Relaxed point defects in CuGe12Si16Sb3 (P1)

Each is one defect in a periodic cell, named by the atoms that it adds and removes. Nearby atoms may have rearranged, and its site needn't be the most stable one. Unless it was free, the lattice is the bulk crystal's, which may come from another functional.

One interstitial Cu atom (Cu3Ge24Sb6Si32, charge +3), loosely relaxed in r2SCAN:
65
Lattice="3.4578 9.9092 -0.0042 1.1478 1.1819 10.3982 13.763 -0.0031 -0.0042" pbc="T T T"
Sb 13.627 2.249 0.429
Sb 6.709 2.3 0.423
Si 11.212 3.142 0.574
Si 4.304 3.186 0.585
Si 11.204 5.411 1.173
Si 4.329 5.453 1.181
Si 9.018 6.304 1.263
Si 15.9 6.33 1.263
Si 9.046 8.621 1.705
Si 15.918 8.641 1.732
Si 6.899 9.479 1.981
Si 13.728 9.489 2.01
Si 3.323 1.916 2.323
Si 10.182 1.927 2.332
Si 7.97 2.74 2.63
Si 14.881 2.743 2.63
Si 7.92 5.06 2.943
Si 14.813 5.063 2.944
Ge 12.524 5.829 3.155
Ge 5.644 5.873 3.17
Ge 5.595 8.311 3.617
Ge 12.431 8.254 3.615
Si 10.159 9.062 3.757
Si 17.083 9.115 3.757
Si 6.779 1.476 4.229
Si 13.663 1.519 4.248
Ge 4.518 2.33 4.394
Ge 11.387 2.332 4.401
Si 4.481 4.687 4.914
Si 11.343 4.683 4.917
Ge 9.077 5.541 5
Ge 15.98 5.55 4.994
Si 9.055 7.893 5.505
Si 15.942 7.905 5.475
Si 13.704 8.678 5.639
Si 6.829 8.706 5.667
Si 3.352 1.116 6.116
Si 10.192 1.079 6.087
Ge 7.937 1.865 6.321
Ge 14.863 1.924 6.317
Ge 7.905 4.283 6.76
Ge 14.784 4.331 6.772
Si 5.627 5.059 6.94
Si 12.497 5.068 6.933
Ge 5.556 7.434 7.261
Ge 12.411 7.437 7.251
Si 10.17 8.284 7.537
Si 17.067 8.271 7.521
Ge 11.488 1.55 8.075
Ge 4.616 1.554 8.128
Ge 17.274 10.553 8.138
Ge 10.328 10.565 8.164
Ge 4.537 3.931 8.774
Ge 11.424 3.914 8.76
Ge 9.114 4.7 8.852
Ge 15.987 4.722 8.87
Ge 9.308 7.045 9.426
Ge 16.148 7.086 9.433
Sb 6.765 7.698 9.596
Sb 13.59 7.73 9.595
Sb 6.773 10.419 10.143
Sb 13.355 10.479 10.137
Cu 15.892 10.632 10.214
Cu 18.185 10.896 10.345
Cu 10.96 10.998 10.357

One interstitial Cu atom (Cu3Ge24Sb6Si32, charge -3), loosely relaxed in r2SCAN:
65
Lattice="3.4578 9.9092 -0.0042 1.1478 1.1819 10.3982 13.763 -0.0031 -0.0042" pbc="T T T"
Sb 6.71 2.205 0.349
Sb 13.492 2.202 0.396
Si 4.29 3.161 0.539
Si 11.121 3.208 0.587
Si 11.172 5.49 1.129
Si 4.305 5.416 1.21
Si 8.99 6.358 1.291
Si 15.904 6.334 1.378
Si 9.072 8.679 1.695
Si 15.921 8.69 1.752
Si 6.879 9.484 1.946
Si 13.729 9.5 1.969
Si 3.275 1.932 2.291
Si 10.12 1.935 2.305
Si 14.809 2.733 2.57
Si 7.918 2.755 2.578
Si 7.897 5.076 2.928
Si 14.743 5.056 2.942
Ge 5.634 5.878 3.164
Ge 12.459 5.881 3.153
Ge 5.57 8.332 3.599
Ge 12.433 8.337 3.623
Si 10.141 9.091 3.765
Si 17.043 9.099 3.796
Si 6.725 1.527 4.188
Si 13.623 1.526 4.193
Ge 4.462 2.381 4.364
Ge 11.338 2.356 4.364
Si 4.437 4.745 4.912
Si 11.3 4.718 4.917
Ge 9.043 5.595 4.994
Ge 15.92 5.601 4.984
Si 9.07 7.958 5.522
Si 15.911 7.959 5.533
Si 6.85 8.758 5.614
Si 13.661 8.731 5.671
Si 3.304 1.16 6.082
Si 10.156 1.154 6.095
Ge 14.79 1.945 6.243
Ge 7.874 1.916 6.273
Ge 7.839 4.353 6.745
Ge 14.732 4.359 6.735
Si 12.451 5.127 6.925
Si 5.551 5.122 6.955
Ge 5.546 7.535 7.203
Ge 12.429 7.506 7.348
Si 10.176 8.344 7.558
Si 17.058 8.357 7.55
Ge 4.565 1.523 8.097
Ge 11.399 1.574 8.119
Ge 17.18 10.707 8.11
Ge 10.327 10.644 8.173
Ge 4.436 3.897 8.744
Ge 11.361 3.965 8.751
Ge 9.052 4.78 8.854
Ge 15.839 4.784 8.901
Ge 3.514 6.712 9.39
Ge 9.262 7.143 9.444
Sb 13.892 7.537 9.617
Sb 6.699 7.775 9.62
Cu 16.42 8.933 9.922
Sb 13.548 10.365 10.144
Sb 6.649 10.533 10.158
Cu 11.125 10.871 10.314
Cu 17.928 10.862 10.301

One interstitial Cu atom (Cu3Ge24Sb6Si32, charge -2, atomic moments summing to 0.3 μB), loosely relaxed in r2SCAN:
65
Lattice="3.4578 9.9092 -0.0042 1.1478 1.1819 10.3982 13.763 -0.0031 -0.0042" pbc="T T T"
Sb 6.703 2.21 0.356
Sb 13.484 2.212 0.386
Si 4.29 3.166 0.54
Si 11.11 3.209 0.582
Si 11.166 5.493 1.128
Si 4.305 5.436 1.193
Si 8.984 6.364 1.293
Si 15.899 6.351 1.38
Si 9.068 8.685 1.699
Si 15.934 8.704 1.761
Si 6.872 9.491 1.941
Si 13.734 9.496 1.965
Si 3.27 1.936 2.291
Si 10.123 1.935 2.305
Si 14.802 2.741 2.563
Si 7.917 2.755 2.579
Si 7.898 5.078 2.93
Si 14.74 5.066 2.943
Ge 12.454 5.882 3.149
Ge 5.63 5.881 3.161
Ge 5.577 8.334 3.599
Ge 12.435 8.336 3.623
Si 10.139 9.09 3.77
Si 17.048 9.1 3.805
Si 6.726 1.527 4.19
Si 13.627 1.528 4.197
Ge 4.458 2.376 4.362
Ge 11.34 2.352 4.363
Si 4.433 4.738 4.91
Si 11.3 4.715 4.912
Ge 9.042 5.591 4.996
Ge 15.914 5.593 4.99
Si 9.076 7.951 5.528
Si 15.908 7.954 5.532
Si 6.854 8.752 5.616
Si 13.659 8.729 5.673
Si 3.309 1.156 6.088
Si 10.151 1.155 6.092
Ge 14.798 1.942 6.25
Ge 7.868 1.916 6.274
Ge 7.839 4.351 6.744
Ge 14.732 4.354 6.752
Si 12.448 5.12 6.928
Si 5.55 5.119 6.952
Ge 5.544 7.534 7.214
Ge 12.425 7.499 7.343
Si 17.054 8.36 7.544
Si 10.18 8.343 7.563
Ge 4.58 1.525 8.099
Ge 11.399 1.572 8.113
Ge 17.175 10.71 8.11
Ge 10.34 10.641 8.182
Ge 4.445 3.895 8.743
Ge 11.348 3.959 8.75
Ge 9.043 4.78 8.856
Ge 15.855 4.774 8.901
Ge 3.496 6.718 9.388
Ge 9.271 7.141 9.447
Sb 13.877 7.536 9.606
Sb 6.711 7.771 9.61
Cu 16.418 8.947 9.917
Sb 13.563 10.346 10.136
Sb 6.649 10.513 10.147
Cu 11.142 10.868 10.325
Cu 17.935 10.866 10.302

One interstitial Ge atom (Cu2Ge25Sb6Si32, charge +2), loosely relaxed in r2SCAN:
65
Lattice="3.4578 9.9092 -0.0042 1.1478 1.1819 10.3982 13.763 -0.0031 -0.0042" pbc="T T T"
Ge 4.657 0.489 0.012
Sb 13.584 2.264 0.375
Sb 6.822 2.356 0.389
Si 4.305 3.145 0.558
Si 11.189 3.182 0.571
Si 4.31 5.422 1.192
Si 11.214 5.451 1.18
Si 15.897 6.338 1.298
Si 9.029 6.351 1.264
Si 9.068 8.664 1.766
Si 15.988 8.654 1.758
Si 6.788 9.443 2.038
Si 13.812 9.479 2.013
Si 3.251 1.93 2.33
Si 10.204 1.923 2.319
Si 14.804 2.748 2.6
Si 8.008 2.762 2.628
Si 7.931 5.098 2.939
Si 14.792 5.068 2.935
Ge 5.635 5.84 3.168
Ge 12.519 5.889 3.17
Ge 12.464 8.33 3.633
Ge 5.535 8.257 3.694
Si 10.178 9.116 3.808
Si 17.023 9.062 3.828
Si 6.758 1.545 4.218
Si 13.633 1.498 4.21
Ge 4.477 2.348 4.366
Ge 11.377 2.348 4.386
Si 4.44 4.696 4.899
Si 11.346 4.709 4.91
Ge 9.088 5.593 5.002
Ge 15.943 5.573 4.992
Si 9.056 7.947 5.536
Si 15.926 7.917 5.56
Si 6.814 8.697 5.692
Si 13.695 8.727 5.681
Si 3.259 1.116 6.033
Si 10.198 1.146 6.115
Ge 14.767 1.897 6.281
Ge 7.933 1.955 6.279
Ge 14.777 4.319 6.736
Ge 7.879 4.366 6.744
Si 5.589 5.096 6.919
Si 12.501 5.086 6.929
Ge 5.509 7.471 7.282
Ge 12.425 7.465 7.284
Si 10.184 8.321 7.573
Si 17.043 8.342 7.575
Ge 4.492 1.527 8.035
Ge 11.5 1.559 8.095
Ge 10.336 10.636 8.1
Ge 17.249 10.642 8.184
Ge 4.483 3.943 8.721
Ge 11.431 3.931 8.752
Ge 9.143 4.773 8.803
Ge 15.951 4.753 8.844
Ge 9.283 7.11 9.445
Ge 16.207 7.089 9.453
Sb 6.724 7.7 9.611
Sb 13.659 7.703 9.608
Sb 6.525 10.422 10.162
Sb 13.731 10.415 10.161
Cu 11.367 10.841 10.319
Cu 17.886 10.932 10.372

One interstitial Ge atom (Cu2Ge25Sb6Si32, charge +4), loosely relaxed in r2SCAN:
65
Lattice="3.4578 9.9092 -0.0042 1.1478 1.1819 10.3982 13.763 -0.0031 -0.0042" pbc="T T T"
Sb 6.78 2.254 0.379
Sb 13.721 2.374 0.412
Si 11.223 3.111 0.563
Si 4.386 3.164 0.577
Si 4.411 5.428 1.208
Si 11.281 5.402 1.182
Si 9.089 6.303 1.295
Si 15.99 6.307 1.253
Si 9.168 8.622 1.755
Si 15.986 8.622 1.801
Si 13.751 9.48 2.012
Si 7.002 9.466 2.083
Si 3.409 1.915 2.328
Si 10.221 1.92 2.353
Si 7.999 2.729 2.592
Si 1.21 2.731 2.657
Si 7.997 5.044 2.941
Si 14.886 5.079 2.944
Ge 12.594 5.82 3.168
Ge 5.727 5.859 3.185
Ge 12.513 8.24 3.66
Ge 5.653 8.288 3.656
Si 10.233 9.054 3.807
Si 17.151 9.097 3.819
Si 6.847 1.482 4.214
Si 13.705 1.521 4.234
Ge 4.587 2.336 4.395
Ge 11.439 2.338 4.395
Si 4.554 4.691 4.924
Si 11.396 4.688 4.917
Ge 2.298 5.564 5.008
Ge 9.136 5.555 4.999
Si 9.141 7.896 5.543
Si 16.002 7.922 5.523
Si 6.909 8.706 5.68
Si 13.768 8.679 5.679
Si 3.382 1.119 6.094
Si 10.238 1.094 6.068
Ge 1.139 1.94 6.288
Ge 7.976 1.886 6.289
Ge 7.981 4.302 6.745
Ge 14.831 4.344 6.738
Si 5.705 5.075 6.943
Si 12.555 5.081 6.929
Ge 12.462 7.449 7.28
Ge 5.634 7.453 7.275
Si 10.233 8.325 7.564
Si 17.149 8.266 7.567
Ge 4.701 1.59 8.029
Ge 11.416 1.545 8.119
Ge 17.213 10.608 8.052
Ge 10.43 10.622 8.171
Ge 11.45 3.935 8.733
Ge 4.626 3.933 8.767
Ge 2.329 4.737 8.797
Ge 9.142 4.736 8.855
Ge 9.405 7.079 9.449
Ge 16.226 7.079 9.444
Sb 6.833 7.659 9.613
Sb 13.682 7.704 9.609
Sb 7.051 10.388 10.154
Sb 13.397 10.438 10.186
Ge 18.265 10.869 10.307
Cu 12.4 1.478 10.39
Cu 10.983 10.944 10.368

One interstitial Ge atom (Cu2Ge25Sb6Si32, charge -2), loosely relaxed in r2SCAN:
65
Lattice="3.4578 9.9092 -0.0042 1.1478 1.1819 10.3982 13.763 -0.0031 -0.0042" pbc="T T T"
Sb 13.612 2.14 0.344
Sb 6.656 2.158 0.364
Si 11.22 3.101 0.543
Si 4.263 3.12 0.581
Si 4.268 5.397 1.138
Si 11.273 5.351 1.229
Si 15.862 6.289 1.277
Si 9.106 6.278 1.431
Si 15.973 8.607 1.697
Si 9.119 8.649 1.823
Si 13.791 9.433 1.92
Si 6.874 9.417 1.953
Si 3.265 1.854 2.302
Si 10.191 1.876 2.278
Si 7.952 2.663 2.545
Si 14.829 2.684 2.563
Si 7.892 4.985 2.945
Si 14.809 5.007 2.931
Ge 5.6 5.808 3.137
Ge 12.553 5.814 3.202
Ge 5.597 8.261 3.62
Ge 12.497 8.274 3.569
Si 17.069 9.02 3.751
Si 10.223 9.071 3.825
Si 6.779 1.501 4.184
Si 13.647 1.457 4.176
Ge 11.385 2.318 4.344
Ge 4.485 2.284 4.356
Si 4.464 4.646 4.913
Si 11.348 4.672 4.918
Ge 9.061 5.52 4.993
Ge 15.964 5.523 4.988
Si 9.04 7.883 5.476
Si 16.004 7.891 5.505
Si 13.804 8.732 5.556
Si 6.8 8.653 5.685
Si 3.317 1.084 6.096
Si 10.231 1.127 6.074
Ge 7.974 1.972 6.199
Ge 14.795 1.842 6.259
Ge 14.758 4.276 6.734
Ge 7.912 4.364 6.797
Si 5.605 5.058 6.931
Si 12.471 5.056 6.943
Ge 12.524 7.469 7.079
Ge 5.543 7.43 7.36
Si 10.279 8.299 7.395
Si 17.06 8.281 7.557
Ge 10.387 10.672 8.02
Ge 4.548 1.49 8.128
Ge 11.5 1.51 8.075
Ge 17.236 10.581 8.151
Ge 4.496 3.889 8.746
Ge 11.318 3.886 8.751
Ge 15.954 4.715 8.847
Ge 8.983 4.896 8.946
Ge 10.64 6.765 9.307
Ge 16.108 7.086 9.435
Sb 6.937 7.482 9.64
Sb 13.533 7.726 9.58
Ge 9.557 8.971 9.929
Sb 6.614 10.321 10.15
Sb 13.6 10.471 10.12
Cu 11.117 10.787 10.296
Cu 17.971 10.827 10.314

One interstitial Ge atom (Cu2Ge25Sb6Si32, charge -4), loosely relaxed in r2SCAN:
65
Lattice="3.4578 9.9092 -0.0042 1.1478 1.1819 10.3982 13.763 -0.0031 -0.0042" pbc="T T T"
Sb 13.492 2.126 0.379
Sb 6.726 2.207 0.366
Si 4.292 3.206 0.514
Si 11.133 3.184 0.61
Si 11.18 5.47 1.147
Si 4.222 5.422 1.286
Si 9.014 6.362 1.303
Si 15.824 6.418 1.255
Si 9.069 8.681 1.733
Si 15.95 8.7 1.823
Si 6.871 9.49 1.94
Si 13.754 9.553 1.972
Si 3.289 1.945 2.261
Si 10.156 1.942 2.355
Si 14.821 2.752 2.527
Si 7.953 2.76 2.595
Si 14.799 5.093 2.884
Si 7.94 5.085 2.951
Ge 5.677 5.906 3.148
Ge 12.505 5.915 3.127
Ge 5.583 8.356 3.611
Ge 12.485 8.372 3.623
Si 10.176 9.099 3.789
Si 17.052 9.121 3.873
Si 6.753 1.546 4.2
Si 13.661 1.558 4.193
Ge 4.479 2.397 4.34
Ge 11.377 2.395 4.383
Si 11.347 4.749 4.883
Si 4.486 4.767 4.908
Ge 9.088 5.606 5.009
Ge 15.962 5.638 4.952
Si 9.077 7.975 5.524
Si 15.933 7.977 5.612
Si 6.872 8.762 5.604
Si 13.692 8.784 5.701
Si 3.331 1.166 6.055
Si 10.203 1.209 6.128
Ge 14.827 1.973 6.242
Ge 7.905 1.932 6.286
Ge 14.761 4.384 6.686
Ge 7.873 4.371 6.758
Si 12.486 5.194 6.863
Si 5.585 5.119 6.962
Ge 5.509 7.556 7.239
Ge 12.387 7.551 7.306
Si 10.151 8.373 7.57
Si 16.937 8.328 7.706
Ge 4.585 1.497 8.078
Ge 11.45 1.672 8.143
Ge 17.219 10.683 8.081
Ge 10.344 10.656 8.183
Ge 4.439 3.872 8.706
Ge 11.436 4.044 8.712
Ge 9.103 4.78 8.865
Ge 15.787 4.759 8.885
Ge 3.589 6.542 9.444
Sb 13.76 6.893 9.433
Ge 9.261 7.151 9.473
Sb 6.692 7.716 9.657
Ge 15.571 8.744 9.786
Sb 6.625 10.48 10.137
Sb 13.563 10.557 10.167
Cu 17.897 10.779 10.308
Cu 11.1 10.871 10.348

One interstitial Ge atom (Cu2Ge25Sb6Si32, charge +1, atomic moments summing to 0.3 μB), loosely relaxed in r2SCAN:
65
Lattice="3.4578 9.9092 -0.0042 1.1478 1.1819 10.3982 13.763 -0.0031 -0.0042" pbc="T T T"
Ge 4.651 0.485 0.028
Sb 13.591 2.263 0.373
Sb 6.823 2.361 0.385
Si 4.298 3.134 0.56
Si 11.193 3.183 0.574
Si 4.317 5.409 1.197
Si 11.206 5.45 1.188
Si 9.022 6.349 1.256
Si 15.905 6.331 1.299
Si 9.066 8.661 1.758
Si 15.992 8.651 1.756
Si 13.817 9.48 2.013
Si 6.787 9.43 2.064
Si 3.251 1.917 2.322
Si 10.202 1.927 2.321
Si 14.81 2.74 2.601
Si 8.007 2.759 2.639
Si 7.934 5.092 2.934
Si 14.796 5.062 2.932
Ge 5.638 5.828 3.171
Ge 12.521 5.888 3.173
Ge 12.46 8.333 3.63
Ge 5.531 8.24 3.708
Si 10.173 9.116 3.801
Si 17.026 9.057 3.829
Si 6.754 1.543 4.209
Si 13.632 1.495 4.212
Ge 4.472 2.343 4.356
Ge 11.374 2.35 4.39
Si 4.445 4.691 4.907
Si 11.344 4.714 4.913
Ge 9.086 5.598 4.996
Ge 15.95 5.572 4.99
Si 9.051 7.956 5.535
Si 15.924 7.918 5.56
Si 6.812 8.703 5.692
Si 13.692 8.73 5.68
Si 3.261 1.121 6.017
Si 10.19 1.15 6.116
Ge 14.771 1.901 6.28
Ge 7.923 1.954 6.272
Ge 14.774 4.325 6.736
Ge 7.88 4.368 6.729
Si 5.588 5.095 6.923
Si 12.499 5.093 6.932
Ge 5.518 7.47 7.283
Ge 12.419 7.472 7.28
Si 10.178 8.329 7.569
Si 17.049 8.342 7.571
Ge 4.483 1.519 8.028
Ge 11.501 1.559 8.093
Ge 10.333 10.642 8.107
Ge 17.253 10.642 8.182
Ge 4.489 3.935 8.723
Ge 11.432 3.938 8.753
Ge 9.144 4.78 8.786
Ge 15.958 4.754 8.844
Ge 9.282 7.114 9.433
Ge 16.211 7.091 9.451
Sb 6.719 7.709 9.63
Sb 13.656 7.697 9.609
Sb 13.73 10.42 10.162
Sb 6.543 10.453 10.176
Cu 11.367 10.847 10.322
Cu 17.891 10.932 10.37

One interstitial Ge atom (Cu2Ge25Sb6Si32, charge +3, atomic moments summing to 0.4 μB), loosely relaxed in r2SCAN:
65
Lattice="3.4578 9.9092 -0.0042 1.1478 1.1819 10.3982 13.763 -0.0031 -0.0042" pbc="T T T"
Cu 10.986 0.893 0.101
Sb 6.806 2.212 0.376
Sb 13.716 2.414 0.417
Si 4.409 3.132 0.57
Si 11.245 3.21 0.588
Si 4.439 5.395 1.193
Si 11.282 5.477 1.195
Si 9.078 6.332 1.296
Si 16.02 6.272 1.268
Si 9.147 8.641 1.744
Si 15.985 8.58 1.825
Si 13.787 9.441 1.975
Si 6.974 9.459 2.037
Si 3.41 1.897 2.322
Si 10.241 1.916 2.341
Si 8.019 2.72 2.592
Si 1.213 2.718 2.656
Si 8.01 5.038 2.94
Si 14.884 5.064 2.948
Ge 5.737 5.845 3.178
Ge 12.607 5.852 3.179
Ge 5.67 8.277 3.646
Ge 12.508 8.281 3.658
Si 10.211 9.051 3.806
Si 17.163 9.055 3.828
Si 6.846 1.478 4.208
Si 13.72 1.488 4.225
Ge 4.589 2.32 4.388
Ge 11.459 2.326 4.382
Si 4.558 4.675 4.915
Si 11.42 4.677 4.903
Ge 2.298 5.542 5.012
Ge 9.157 5.543 4.999
Si 9.145 7.887 5.549
Si 15.995 7.899 5.532
Si 6.915 8.688 5.676
Si 13.769 8.695 5.681
Si 3.409 1.102 6.101
Si 10.235 1.115 6.069
Ge 1.156 1.896 6.282
Ge 7.964 1.874 6.289
Ge 7.99 4.291 6.742
Ge 14.851 4.305 6.748
Si 5.715 5.056 6.93
Si 12.576 5.068 6.919
Ge 5.637 7.433 7.276
Ge 12.478 7.44 7.268
Si 17.151 8.243 7.563
Si 10.248 8.316 7.568
Ge 17.191 10.582 8.027
Ge 4.693 1.535 8.07
Ge 11.438 1.509 8.115
Ge 10.438 10.61 8.188
Ge 11.455 3.952 8.732
Ge 4.659 3.892 8.751
Ge 2.37 4.71 8.799
Ge 9.141 4.739 8.86
Ge 9.399 7.087 9.452
Ge 16.258 7.05 9.451
Sb 6.836 7.676 9.615
Sb 13.716 7.684 9.592
Sb 6.878 10.415 10.16
Sb 13.469 10.381 10.163
Ge 18.005 10.943 10.321
Cu 11.076 10.894 10.365

One interstitial Ge atom (Cu2Ge25Sb6Si32, charge -1, atomic moments summing to 0.4 μB), loosely relaxed in r2SCAN:
65
Lattice="3.4578 9.9092 -0.0042 1.1478 1.1819 10.3982 13.763 -0.0031 -0.0042" pbc="T T T"
Sb 13.614 2.161 0.348
Sb 6.656 2.161 0.355
Si 11.219 3.108 0.524
Si 4.264 3.124 0.576
Si 4.271 5.397 1.149
Si 11.267 5.363 1.183
Si 15.873 6.294 1.287
Si 9.106 6.3 1.414
Si 15.978 8.613 1.699
Si 9.111 8.668 1.832
Si 13.793 9.436 1.929
Si 6.865 9.426 1.961
Si 3.268 1.865 2.303
Si 10.197 1.882 2.274
Si 7.96 2.672 2.536
Si 14.832 2.691 2.568
Si 7.895 5 2.931
Si 14.807 5.013 2.929
Ge 5.604 5.811 3.138
Ge 12.548 5.817 3.174
Ge 5.599 8.259 3.629
Ge 12.497 8.273 3.575
Si 17.069 9.023 3.757
Si 10.224 9.072 3.849
Si 6.777 1.503 4.177
Si 13.651 1.459 4.178
Ge 11.389 2.32 4.341
Ge 4.486 2.288 4.357
Si 4.462 4.647 4.907
Si 11.353 4.674 4.907
Ge 9.073 5.53 4.983
Ge 15.964 5.521 4.984
Si 9.05 7.885 5.514
Si 15.997 7.884 5.505
Si 13.789 8.71 5.574
Si 6.807 8.654 5.689
Si 3.317 1.084 6.094
Si 10.232 1.114 6.063
Ge 7.982 1.964 6.187
Ge 14.797 1.844 6.26
Ge 14.767 4.275 6.731
Ge 7.901 4.356 6.767
Si 12.481 5.045 6.94
Si 5.599 5.055 6.928
Ge 12.522 7.459 7.154
Ge 5.542 7.427 7.343
Si 10.281 8.312 7.454
Si 17.07 8.28 7.547
Ge 10.388 10.696 8.028
Ge 4.544 1.491 8.127
Ge 11.494 1.476 8.07
Ge 17.239 10.577 8.147
Ge 4.5 3.886 8.745
Ge 11.346 3.851 8.733
Ge 15.962 4.713 8.841
Ge 9.013 4.802 8.907
Ge 10.552 6.697 9.355
Ge 16.17 7.075 9.436
Sb 6.887 7.514 9.638
Sb 13.622 7.718 9.584
Ge 9.468 9.016 9.905
Sb 13.589 10.46 10.129
Sb 6.602 10.342 10.158
Cu 11.106 10.789 10.298
Cu 17.957 10.847 10.313

One interstitial Ge atom (Cu2Ge25Sb6Si32, charge -3, atomic moments summing to 0.4 μB), loosely relaxed in r2SCAN:
65
Lattice="3.4578 9.9092 -0.0042 1.1478 1.1819 10.3982 13.763 -0.0031 -0.0042" pbc="T T T"
Sb 6.742 2.176 0.352
Sb 13.5 2.164 0.395
Si 4.329 3.182 0.515
Si 11.129 3.193 0.617
Si 4.273 5.425 1.191
Si 11.177 5.478 1.153
Si 9.004 6.364 1.299
Si 15.857 6.419 1.287
Si 9.065 8.679 1.73
Si 15.94 8.711 1.825
Si 6.871 9.495 1.943
Si 13.737 9.557 1.979
Si 3.297 1.951 2.27
Si 10.15 1.948 2.362
Si 14.827 2.75 2.546
Si 7.938 2.753 2.585
Si 7.913 5.08 2.932
Si 14.784 5.092 2.897
Ge 5.646 5.891 3.143
Ge 12.494 5.922 3.133
Ge 5.571 8.347 3.602
Ge 12.474 8.372 3.628
Si 10.164 9.095 3.789
Si 17.045 9.12 3.869
Si 6.748 1.537 4.199
Si 13.65 1.557 4.199
Ge 4.477 2.385 4.351
Ge 11.371 2.396 4.387
Si 11.339 4.746 4.887
Si 4.47 4.751 4.909
Ge 9.069 5.595 4.994
Ge 15.948 5.619 4.974
Si 9.076 7.957 5.526
Si 15.924 7.964 5.605
Si 6.862 8.749 5.608
Si 13.689 8.785 5.697
Si 3.317 1.16 6.068
Si 10.202 1.208 6.128
Ge 14.813 1.962 6.248
Ge 7.902 1.924 6.281
Ge 14.748 4.373 6.706
Ge 7.875 4.358 6.755
Si 12.477 5.19 6.871
Si 5.586 5.1 6.96
Ge 5.527 7.525 7.216
Ge 12.408 7.546 7.309
Si 10.169 8.357 7.56
Si 16.997 8.35 7.665
Ge 4.593 1.507 8.076
Ge 11.433 1.679 8.15
Ge 17.212 10.706 8.117
Ge 10.343 10.642 8.167
Ge 4.43 3.875 8.724
Ge 11.43 4.048 8.723
Ge 9.096 4.772 8.863
Ge 15.787 4.782 8.894
Ge 3.586 6.603 9.421
Sb 13.772 6.917 9.456
Ge 9.278 7.143 9.458
Sb 6.724 7.75 9.611
Ge 15.605 8.788 9.805
Sb 6.645 10.5 10.138
Sb 13.554 10.549 10.174
Cu 11.088 10.844 10.331
Cu 17.917 10.805 10.336

One interstitial Si atom (Cu2Ge24Sb6Si33, charge +2), loosely relaxed in r2SCAN:
65
Lattice="3.4578 9.9092 -0.0042 1.1478 1.1819 10.3982 13.763 -0.0031 -0.0042" pbc="T T T"
Si 4.683 0.464 0.034
Sb 6.814 2.342 0.387
Sb 13.584 2.267 0.378
Si 4.304 3.086 0.549
Si 11.188 3.183 0.573
Si 4.308 5.386 1.18
Si 11.212 5.455 1.179
Si 15.904 6.33 1.296
Si 9.027 6.358 1.259
Si 9.067 8.682 1.745
Si 15.992 8.651 1.75
Si 6.801 9.461 2.014
Si 13.813 9.477 2.009
Si 3.25 1.928 2.337
Si 10.205 1.921 2.32
Si 14.802 2.748 2.605
Si 8.008 2.763 2.626
Si 7.928 5.104 2.937
Si 14.79 5.069 2.934
Ge 5.629 5.84 3.155
Ge 12.517 5.89 3.169
Ge 12.464 8.332 3.629
Ge 5.543 8.263 3.677
Si 10.177 9.123 3.799
Si 17.026 9.062 3.822
Si 6.758 1.55 4.222
Si 13.632 1.496 4.214
Ge 11.375 2.346 4.391
Ge 4.474 2.35 4.375
Si 4.441 4.701 4.895
Si 11.345 4.709 4.909
Ge 9.089 5.595 5.001
Ge 15.942 5.573 4.992
Si 9.055 7.954 5.531
Si 15.927 7.918 5.556
Si 6.813 8.701 5.686
Si 13.694 8.728 5.679
Si 3.266 1.119 6.051
Si 10.199 1.146 6.123
Ge 14.769 1.897 6.286
Ge 7.931 1.954 6.289
Ge 14.774 4.32 6.736
Ge 7.878 4.367 6.744
Si 5.587 5.097 6.918
Si 12.497 5.088 6.93
Ge 5.51 7.473 7.276
Ge 12.423 7.468 7.284
Si 10.18 8.328 7.575
Si 17.043 8.341 7.572
Ge 4.5 1.535 8.066
Ge 11.501 1.556 8.104
Ge 10.323 10.646 8.121
Ge 17.253 10.639 8.188
Ge 4.482 3.941 8.722
Ge 11.431 3.93 8.755
Ge 9.142 4.769 8.805
Ge 15.949 4.754 8.844
Ge 9.278 7.108 9.443
Ge 16.208 7.09 9.453
Sb 6.719 7.697 9.611
Sb 13.659 7.703 9.607
Sb 6.546 10.428 10.163
Sb 13.717 10.413 10.163
Cu 11.347 10.863 10.313
Cu 17.901 10.935 10.371

One interstitial Si atom (Cu2Ge24Sb6Si33, charge +4), loosely relaxed in r2SCAN:
65
Lattice="3.4578 9.9092 -0.0042 1.1478 1.1819 10.3982 13.763 -0.0031 -0.0042" pbc="T T T"
Cu 11.253 0.524 0.038
Sb 6.782 2.244 0.376
Sb 13.718 2.352 0.414
Si 11.221 3.125 0.563
Si 4.389 3.16 0.576
Si 4.415 5.423 1.203
Si 11.281 5.415 1.182
Si 15.996 6.305 1.244
Si 9.085 6.304 1.29
Si 9.161 8.623 1.742
Si 16.005 8.632 1.77
Si 13.769 9.463 1.997
Si 6.989 9.464 2.062
Si 3.411 1.911 2.328
Si 10.226 1.91 2.349
Si 8.002 2.723 2.586
Si 1.213 2.729 2.667
Si 8.002 5.038 2.938
Si 14.885 5.084 2.941
Ge 12.593 5.825 3.171
Ge 5.732 5.853 3.181
Ge 12.512 8.249 3.656
Ge 5.66 8.283 3.652
Si 10.224 9.052 3.799
Si 17.157 9.089 3.809
Si 6.852 1.478 4.212
Si 13.709 1.51 4.243
Ge 4.592 2.332 4.393
Ge 11.442 2.329 4.395
Si 4.557 4.686 4.919
Si 11.4 4.68 4.915
Ge 9.141 5.55 4.994
Ge 2.301 5.559 5.01
Si 9.144 7.891 5.541
Si 16.001 7.922 5.518
Si 6.913 8.701 5.677
Si 13.766 8.681 5.679
Si 3.39 1.115 6.094
Si 10.235 1.095 6.073
Ge 1.144 1.924 6.299
Ge 7.967 1.879 6.298
Ge 7.985 4.298 6.741
Ge 14.833 4.331 6.739
Si 5.709 5.07 6.937
Si 12.559 5.073 6.927
Ge 5.634 7.447 7.273
Ge 12.465 7.441 7.278
Si 10.238 8.321 7.562
Si 17.148 8.26 7.569
Ge 4.692 1.574 8.045
Ge 11.433 1.533 8.12
Ge 17.222 10.603 8.083
Ge 10.427 10.612 8.187
Ge 11.442 3.937 8.729
Ge 4.638 3.922 8.762
Ge 2.339 4.719 8.794
Ge 9.133 4.738 8.858
Ge 9.402 7.084 9.445
Ge 16.225 7.062 9.441
Sb 6.829 7.671 9.614
Sb 13.685 7.707 9.606
Sb 6.965 10.4 10.155
Sb 13.435 10.434 10.179
Si 18.2 10.889 10.309
Cu 11.023 10.934 10.371
